Relaxed structures: R-3m Ba3As2O8(0001) on Cmcm Ta3N5(110)

2 cells of Ba3As2O8(0001) on 1 of Ta3N5(110), with [1-210] along [1-10]; the film is strained by +3.1% and −4.8% in the plane and +1.0% along its normal. The learned potential PET-MAD placed the film on the substrate, for up to three pairs of terminations. DFT then relaxed up to 6 Å on each side of the interface, with the rest of the substrate held and the rest of the film rigid, and the same atoms of each slab alone.

The interface (12 As, 18 Ba, 70 N, 48 O and 42 Ta atoms), relaxed in r2SCAN+rVV10:
190
Lattice="5.4743 0 0 0 10.272 0 0 0 60.48" pbc="T T F"
N 0.017 5.902 7.293
N 0.022 9.509 7.296
N 0.725 2.568 7.597
Ta 0.86 7.705 7.829
Ta 1.366 0.642 8.015
Ta 1.364 4.5 8.014
N 2.422 6.398 8.136
N 2.427 9.009 8.132
N 3.302 1.212 8.496
N 3.303 3.927 8.492
Ta 4.069 5.758 8.773
Ta 4.071 9.65 8.774
Ta 4.644 2.568 9.049
N 5.16 7.705 9.321
N 0.367 0.751 9.583
N 0.366 4.384 9.582
N 3.914 5.898 10.887
N 3.913 9.512 10.887
N 4.569 2.568 11.143
Ta 4.955 7.702 11.347
Ta 0.092 0.607 11.575
Ta 0.092 4.526 11.575
N 0.919 6.36 11.928
N 0.922 9.046 11.928
N 1.83 1.224 12.195
N 1.83 3.912 12.195
Ta 2.659 5.753 12.509
Ta 2.659 9.655 12.509
Ta 3.265 2.568 12.738
N 3.649 7.704 12.883
N 4.333 0.757 13.142
N 4.333 4.379 13.142
N 2.53 5.893 14.531
N 2.53 9.515 14.531
N 3.214 2.568 14.789
Ta 3.597 7.704 14.934
Ta 4.203 0.617 15.164
Ta 4.203 4.519 15.164
N 5.033 6.36 15.478
N 5.033 9.048 15.478
N 0.459 1.224 15.818
N 0.459 3.912 15.818
Ta 1.289 5.753 16.132
Ta 1.289 9.655 16.132
Ta 1.895 2.568 16.361
N 2.278 7.704 16.506
N 2.962 0.757 16.765
N 2.962 4.379 16.765
N 1.159 5.893 18.154
N 1.159 9.515 18.154
N 1.843 2.568 18.413
Ta 2.226 7.704 18.558
Ta 2.832 0.617 18.787
Ta 2.832 4.519 18.787
N 3.662 6.36 19.101
N 3.662 9.048 19.101
N 4.563 1.224 19.442
N 4.563 3.912 19.442
Ta 5.392 5.753 19.756
Ta 5.392 9.655 19.756
Ta 0.524 2.568 19.985
N 0.907 7.704 20.13
N 1.591 0.757 20.389
N 1.591 4.379 20.389
N 5.263 5.893 21.777
N 5.263 9.515 21.777
N 0.472 2.568 22.036
Ta 0.856 7.704 22.181
Ta 1.462 0.617 22.411
Ta 1.462 4.519 22.411
N 2.291 6.36 22.724
N 2.291 9.048 22.724
N 3.192 1.224 23.065
N 3.192 3.912 23.065
Ta 4.021 5.753 23.379
Ta 4.021 9.655 23.379
Ta 4.627 2.568 23.608
N 5.011 7.704 23.753
N 0.221 0.757 24.012
N 0.221 4.379 24.012
N 3.892 5.893 25.401
N 3.892 9.515 25.401
N 4.576 2.568 25.66
Ta 4.959 7.704 25.805
Ta 0.091 0.617 26.034
Ta 0.091 4.519 26.034
N 0.919 6.361 26.341
N 0.924 9.049 26.309
N 1.827 1.226 26.643
N 1.815 3.914 26.679
Ta 2.652 9.674 26.938
Ta 2.651 5.748 27.002
Ta 3.263 2.569 27.226
N 3.647 7.702 27.408
N 4.303 4.382 27.638
N 4.328 0.756 27.653
N 2.414 9.543 28.936
N 2.44 5.882 29.033
N 3.103 2.539 29.239
Ta 3.58 7.686 29.472
Ta 4.151 0.625 29.735
Ta 4.146 4.538 29.695
N 4.962 9.062 29.953
N 4.959 6.349 30.099
N 0.407 3.891 30.28
Ta 1.376 9.636 30.472
N 0.278 1.249 30.576
Ta 1.33 5.696 30.653
Ta 1.875 2.572 30.795
N 2.076 7.775 30.947
N 2.787 0.723 31.245
N 2.872 4.319 31.198
O 1.018 5.526 32.787
O 1.602 2.749 32.929
Ba 4.435 2.155 33.282
Ba 1.922 7.912 33.632
As 1.732 4.283 33.749
O 3.319 4.599 34.141
O 0.417 10.199 34.107
O 4.588 7.794 34.273
O 3.195 10.161 34.423
As 4.617 9.378 34.86
O 0.816 4.028 35.136
Ba 4.574 5.87 36.085
Ba 1.666 0.944 36.233
O 4.279 2.169 36.178
O 1.823 7.219 36.173
O 4.844 9.375 36.529
As 4.405 2.423 37.828
As 1.785 7.514 37.833
O 4.43 4.077 38.25
O 1.819 9.16 38.27
O 0.332 1.721 38.468
O 3.041 1.719 38.544
O 0.414 6.744 38.467
O 3.14 6.73 38.483
Ba 1.733 4.203 39.009
Ba 4.47 9.339 39.009
Ba 1.732 0.806 40.678
Ba 4.469 5.942 40.678
O 0.375 3.291 41.234
O 3.09 3.289 41.234
O 0.353 8.425 41.234
O 3.113 8.427 41.234
O 4.471 0.92 41.296
O 1.734 6.056 41.296
As 4.47 2.527 41.851
As 1.733 7.663 41.851
O 1.732 0.705 43.279
O 4.47 5.841 43.279
Ba 1.731 4.217 43.412
Ba 4.468 9.353 43.412
O 4.469 2.593 43.546
O 1.732 7.73 43.546
As 1.732 0.772 44.973
As 4.469 5.908 44.973
O 1.734 2.379 45.528
O 4.471 7.515 45.528
O 0.349 0.013 45.59
O 3.11 0.005 45.59
O 0.373 5.141 45.59
O 3.086 5.149 45.59
Ba 4.47 2.491 46.148
Ba 1.733 7.627 46.148
Ba 1.732 4.231 47.816
Ba 4.469 9.367 47.816
O 0.353 1.577 48.372
O 3.113 1.579 48.372
O 4.471 4.344 48.434
O 0.375 6.715 48.372
O 3.09 6.713 48.372
O 1.734 9.48 48.434
As 1.733 0.816 48.968
As 4.47 5.952 48.968
O 1.729 4.085 50.391
O 4.466 9.221 50.391
Ba 4.468 2.558 50.584
Ba 1.731 7.694 50.584
O 1.733 0.874 50.659
O 4.47 6.01 50.659
As 1.729 4.217 52.084
As 4.466 9.353 52.084
O 4.472 0.707 52.585
O 1.735 5.843 52.585
O 0.36 3.477 52.734
O 3.089 3.458 52.731
O 0.352 8.594 52.731
O 3.097 8.613 52.734
Ba 1.733 0.845 53.135
Ba 4.47 5.981 53.135

The strained slab of R-3m Ba3As2O8(0001) alone (12 As, 18 Ba and 48 O atoms), relaxed in r2SCAN+rVV10:
78
Lattice="5.4743 0 0 0 10.272 0 0 0 33.6" pbc="T T F"
Ba 4.424 2.39 7.094
Ba 1.687 7.532 7.093
O 0.417 5.017 7.441
O 3.143 10.144 7.447
O 3.135 4.831 7.492
O 0.387 9.976 7.486
O 1.636 2.549 7.619
O 4.376 7.685 7.62
As 1.712 4.173 8.116
As 4.447 9.309 8.117
Ba 1.719 0.69 9.635
O 4.419 2.391 9.566
Ba 4.464 5.825 9.634
O 1.681 7.53 9.566
O 1.677 4.309 9.805
O 4.421 9.445 9.806
As 4.439 2.44 11.256
As 1.704 7.577 11.256
O 3.075 1.647 11.85
O 0.339 1.651 11.832
O 4.44 4.055 11.785
O 3.079 6.789 11.829
O 1.704 9.191 11.786
O 0.341 6.782 11.851
Ba 1.705 4.196 12.397
Ba 4.442 9.332 12.397
Ba 1.704 0.799 14.066
Ba 4.441 5.936 14.066
O 0.347 3.284 14.621
O 3.062 3.282 14.621
O 0.325 8.418 14.621
O 3.084 8.42 14.621
O 4.443 0.913 14.683
O 1.706 6.049 14.683
As 4.442 2.52 15.239
As 1.705 7.656 15.239
O 1.704 0.698 16.667
O 4.441 5.834 16.667
Ba 1.703 4.21 16.799
Ba 4.44 9.346 16.799
O 4.441 2.586 16.934
O 1.704 7.723 16.934
As 1.704 0.765 18.361
As 4.441 5.901 18.361
O 1.706 2.372 18.916
O 4.443 7.508 18.916
O 0.321 0.006 18.978
O 0.345 5.134 18.977
O 3.058 5.142 18.978
O 3.082 10.27 18.977
Ba 4.442 2.484 19.535
Ba 1.705 7.62 19.535
Ba 1.704 4.223 21.204
Ba 4.441 9.36 21.204
O 0.325 1.57 21.76
O 3.084 1.572 21.76
O 4.443 4.337 21.822
O 0.347 6.708 21.76
O 3.062 6.706 21.76
O 1.706 9.473 21.822
As 1.705 0.809 22.356
As 4.442 5.945 22.356
O 1.701 4.078 23.779
O 4.438 9.214 23.779
O 1.704 0.867 24.046
Ba 4.44 2.551 23.972
O 4.442 6.003 24.046
Ba 1.703 7.686 23.972
As 1.7 4.21 25.472
As 4.438 9.346 25.472
O 4.444 0.7 25.973
O 1.707 5.836 25.973
O 0.332 3.47 26.122
O 3.061 3.451 26.119
O 0.324 8.587 26.119
O 3.069 8.606 26.122
Ba 1.705 0.838 26.522
Ba 4.442 5.973 26.522
